Relaxed crystal structures

La4MnOS6 (P63mc), relaxed in r2SCAN:
{"group": "P6_3mc", "cell": {"a": 9.517, "c": 6.855}, "sites": [["La", "2b", "1/3", "2/3", 0], ["La", "6c", 0.1975, 0.8025, 0.4672], ["Mn", "2a", 0, 0, 0.2804], ["O", "2b", "1/3", "2/3", 0.3459], ["S", "6c", 0.1231, 0.8769, 0.0679], ["S", "6c", 0.4693, 0.5307, 0.7453]]}

LiLa3MnO7 (P21/m), relaxed in r2SCAN:
{"group": "P2_1/m", "cell": {"a": 5.46, "b": 5.384, "c": 10.473, "beta": 105.15}, "sites": [["Li", "2e", 0.1533, 0.25, 0.3133], ["La", "2e", 0.5555, 0.25, 0.1425], ["La", "2e", 0.7492, 0.25, 0.5001], ["La", "2e", 0.9237, 0.25, 0.8576], ["Mn", "2e", 0.3397, 0.25, 0.69], ["O", "2e", 0.093, 0.25, 0.0844], ["O", "2e", 0.2082, 0.25, 0.5103], ["O", "2e", 0.4795, 0.25, 0.8962], ["O", "4f", 0.112, 0.0048, 0.7079], ["O", "4f", 0.4224, 0.5062, 0.3218]]}

La2MnO2Se2 (Cmc21), relaxed in r2SCAN:
{"group": "Cmc2_1", "cell": {"a": 4.017, "b": 16.494, "c": 17.57}, "sites": [["La", "4a", 0, 0.0742, 0], ["La", "4a", 0, 0.0768, 0.3275], ["La", "4a", 0, 0.2258, 0.8224], ["La", "4a", 0, 0.2334, 0.5036], ["Mn", "4a", 0, 0.3645, 0.6644], ["Mn", "4a", 0, 0.4132, 0.136], ["O", "4a", 0, 0.2083, 0.9587], ["O", "4a", 0, 0.2115, 0.3682], ["O", "4a", 0, 0.3684, 0.776], ["O", "4a", 0, 0.3709, 0.553], ["Se", "4a", 0, 0.003, 0.1656], ["Se", "4a", 0, 0.2634, 0.1645], ["Se", "4a", 0, 0.4177, 0.9885], ["Se", "4a", 0, 0.4242, 0.3515]]}

La2ZnMnO6 (R-3), relaxed in r2SCAN:
{"group": "R-3", "cell": {"a": 5.547, "c": 13.266}, "sites": [["La", "6c", 0, 0, 0.2506], ["Zn", "3a", 0, 0, 0], ["Mn", "3b", 0, 0, 0.5], ["O", "18f", 0.0165, 0.4444, 0.2478]]}
